Relaxed structures: Pm-3m RbAu(110) on P63/mmc WSe2(0001)

4 cells of RbAu(110) on 10 of WSe2(0001), with [1-10] along [1-100]; the film is strained by +1.9% and −0.1% in the plane and −0.5% along its normal. The learned potential PET-MAD placed the film on the substrate, for up to three pairs of terminations. DFT then relaxed up to 6 Å on each side of the interface, with the rest of the substrate held and the rest of the film rigid, and the same atoms of each slab alone.

The interface (32 Au, 32 Rb, 80 Se and 40 W atoms), relaxed in r2SCAN+rVV10:
184
Lattice="0 5.7146 0 -16.4966 0 0 0 0 60.48" pbc="T T F"
Se -14.841 0.946 7.177
Se -11.541 0.946 7.177
Se -8.242 0.946 7.177
Se -4.942 0.946 7.177
Se -1.643 0.946 7.177
Se -16.49 3.803 7.177
Se -13.191 3.803 7.177
Se -9.892 3.803 7.177
Se -6.592 3.803 7.177
Se -3.293 3.803 7.177
W -16.493 1.898 8.84
W -13.194 1.898 8.84
W -9.894 1.898 8.84
W -6.595 1.898 8.84
W -3.296 1.898 8.84
W -14.843 4.755 8.84
W -11.544 4.755 8.84
W -8.245 4.755 8.84
W -4.945 4.755 8.84
W -1.646 4.755 8.84
Se -14.843 0.945 10.501
Se -11.544 0.945 10.501
Se -8.245 0.945 10.501
Se -4.945 0.945 10.501
Se -1.646 0.945 10.501
Se -16.493 3.803 10.501
Se -13.193 3.803 10.501
Se -9.894 3.803 10.501
Se -6.595 3.803 10.501
Se -3.296 3.803 10.501
Se -13.197 1.905 13.817
Se -9.898 1.905 13.817
Se -6.599 1.905 13.817
Se -3.299 1.905 13.817
Se 0 1.905 13.817
Se -14.847 4.762 13.817
Se -11.548 4.762 13.817
Se -8.248 4.762 13.817
Se -4.949 4.762 13.817
Se -1.65 4.762 13.817
W -14.847 0.952 15.483
W -11.548 0.952 15.483
W -8.248 0.952 15.483
W -4.949 0.952 15.483
W -1.65 0.952 15.483
W -13.197 3.81 15.483
W -9.898 3.81 15.483
W -6.599 3.81 15.483
W -3.299 3.81 15.483
W 0 3.81 15.483
Se -13.197 1.905 17.149
Se -9.898 1.905 17.149
Se -6.599 1.905 17.149
Se -3.299 1.905 17.149
Se 0 1.905 17.149
Se -14.847 4.762 17.149
Se -11.548 4.762 17.149
Se -8.248 4.762 17.149
Se -4.949 4.762 17.149
Se -1.65 4.762 17.149
Se -14.847 0.952 20.358
Se -11.548 0.952 20.358
Se -8.248 0.952 20.358
Se -4.949 0.952 20.358
Se -1.65 0.952 20.358
Se -13.197 3.81 20.358
Se -9.898 3.81 20.358
Se -6.599 3.81 20.358
Se -3.299 3.81 20.358
Se 0 3.81 20.358
W -13.197 1.905 22.025
W -9.898 1.905 22.025
W -6.599 1.905 22.025
W -3.299 1.905 22.025
W 0 1.905 22.025
W -14.847 4.762 22.025
W -11.548 4.762 22.025
W -8.248 4.762 22.025
W -4.949 4.762 22.025
W -1.65 4.762 22.025
Se -14.847 0.952 23.691
Se -11.548 0.952 23.691
Se -8.248 0.952 23.691
Se -4.949 0.952 23.691
Se -1.65 0.952 23.691
Se -13.197 3.81 23.691
Se -9.898 3.81 23.691
Se -6.599 3.81 23.691
Se -3.299 3.81 23.691
Se 0 3.81 23.691
Se -13.201 1.918 26.977
Se -9.896 1.922 26.976
Se -6.593 1.909 26.981
Se -3.298 1.899 26.986
Se -0.005 1.903 26.983
Se -14.851 4.761 26.982
Se -11.548 4.771 26.974
Se -8.246 4.767 26.978
Se -4.946 4.755 26.989
Se -1.651 4.752 26.993
W -4.948 0.949 28.647
W -14.848 0.954 28.641
W -11.548 0.962 28.634
W -8.247 0.959 28.637
W -9.9 3.828 28.649
W -1.65 0.947 28.65
W -16.493 3.803 28.658
W -13.193 3.823 28.65
W -6.604 3.812 28.654
W -3.3 3.796 28.662
Se -16.489 1.9 30.322
Se -13.191 1.917 30.306
Se -9.901 1.921 30.302
Se -6.607 1.908 30.314
Se -3.302 1.894 30.33
Se -1.649 4.746 30.323
Se -14.846 4.763 30.319
Se -11.548 4.78 30.318
Se -8.249 4.773 30.318
Se -4.95 4.751 30.321
Rb -9.663 0.436 33.44
Rb -13.801 0.484 33.443
Rb -5.526 0.563 33.437
Rb -1.429 0.607 33.427
Au -11.726 3.282 33.374
Au -7.604 3.339 33.392
Au -15.861 3.41 33.397
Au -3.477 3.467 33.401
Au -15.857 0.514 36.221
Au -11.729 0.498 36.223
Au -7.603 0.513 36.22
Au -3.477 0.528 36.225
Rb -13.79 3.359 36.219
Rb -9.668 3.353 36.219
Rb -5.542 3.385 36.224
Rb -1.419 3.39 36.225
Rb -13.79 0.512 39.044
Rb -9.666 0.512 39.044
Rb -5.542 0.512 39.044
Rb -1.418 0.512 39.044
Au -15.852 3.37 39.044
Au -11.728 3.37 39.044
Au -7.604 3.37 39.044
Au -3.48 3.37 39.044
Au -15.852 0.512 41.89
Au -11.728 0.512 41.89
Au -7.604 0.512 41.89
Au -3.48 0.512 41.89
Rb -13.79 3.37 41.89
Rb -9.666 3.37 41.89
Rb -5.542 3.37 41.89
Rb -1.418 3.37 41.89
Rb -13.79 0.512 44.736
Rb -9.666 0.512 44.736
Rb -5.542 0.512 44.736
Rb -1.418 0.512 44.736
Au -15.852 3.37 44.736
Au -11.728 3.37 44.736
Au -7.604 3.37 44.736
Au -3.48 3.37 44.736
Au -15.852 0.512 47.582
Au -11.728 0.512 47.582
Au -7.604 0.512 47.582
Au -3.48 0.512 47.582
Rb -13.79 3.37 47.582
Rb -9.666 3.37 47.582
Rb -5.542 3.37 47.582
Rb -1.418 3.37 47.582
Rb -13.795 0.515 50.366
Rb -9.671 0.515 50.366
Rb -5.547 0.515 50.366
Rb -1.423 0.515 50.366
Au -15.856 3.374 50.455
Au -11.732 3.374 50.455
Au -7.607 3.374 50.455
Au -3.483 3.374 50.455
Au -15.861 0.524 53.085
Au -11.737 0.524 53.085
Au -7.613 0.524 53.085
Au -3.489 0.524 53.085
Rb -13.794 3.377 53.288
Rb -9.67 3.377 53.288
Rb -5.546 3.377 53.288
Rb -1.422 3.377 53.288

The strained slab of Pm-3m RbAu(110) alone (32 Au and 32 Rb atoms), relaxed in r2SCAN+rVV10:
64
Lattice="0 5.7146 0 -16.4966 0 0 0 0 33.6" pbc="T T F"
Rb -13.787 0.511 6.825
Rb -9.662 0.511 6.825
Rb -5.538 0.511 6.825
Rb -1.414 0.511 6.825
Au -15.854 3.372 7.028
Au -11.729 3.372 7.028
Au -7.605 3.372 7.028
Au -3.481 3.372 7.028
Au -15.849 0.503 9.658
Au -11.725 0.503 9.658
Au -7.601 0.503 9.658
Au -3.477 0.503 9.658
Rb -13.786 3.361 9.747
Rb -9.662 3.361 9.747
Rb -5.538 3.361 9.747
Rb -1.414 3.361 9.747
Rb -13.783 0.502 12.531
Rb -9.659 0.502 12.531
Rb -5.535 0.502 12.531
Rb -1.411 0.502 12.531
Au -15.845 3.359 12.531
Au -11.721 3.359 12.531
Au -7.597 3.359 12.531
Au -3.473 3.359 12.531
Au -15.845 0.502 15.377
Au -11.721 0.502 15.377
Au -7.597 0.502 15.377
Au -3.473 0.502 15.377
Rb -13.783 3.359 15.377
Rb -9.659 3.359 15.377
Rb -5.535 3.359 15.377
Rb -1.411 3.359 15.377
Rb -13.783 0.502 18.223
Rb -9.659 0.502 18.223
Rb -5.535 0.502 18.223
Rb -1.411 0.502 18.223
Au -15.845 3.359 18.223
Au -11.721 3.359 18.223
Au -7.597 3.359 18.223
Au -3.473 3.359 18.223
Au -15.845 0.502 21.069
Au -11.721 0.502 21.069
Au -7.597 0.502 21.069
Au -3.473 0.502 21.069
Rb -13.783 3.359 21.069
Rb -9.659 3.359 21.069
Rb -5.535 3.359 21.069
Rb -1.411 3.359 21.069
Rb -13.788 0.505 23.853
Rb -9.664 0.505 23.853
Rb -5.539 0.505 23.853
Rb -1.415 0.505 23.853
Au -15.848 3.364 23.942
Au -11.724 3.364 23.942
Au -7.6 3.364 23.942
Au -3.476 3.364 23.942
Au -15.854 0.514 26.572
Au -11.73 0.514 26.572
Au -7.606 0.514 26.572
Au -3.482 0.514 26.572
Rb -13.787 3.367 26.775
Rb -9.663 3.367 26.775
Rb -5.539 3.367 26.775
Rb -1.415 3.367 26.775
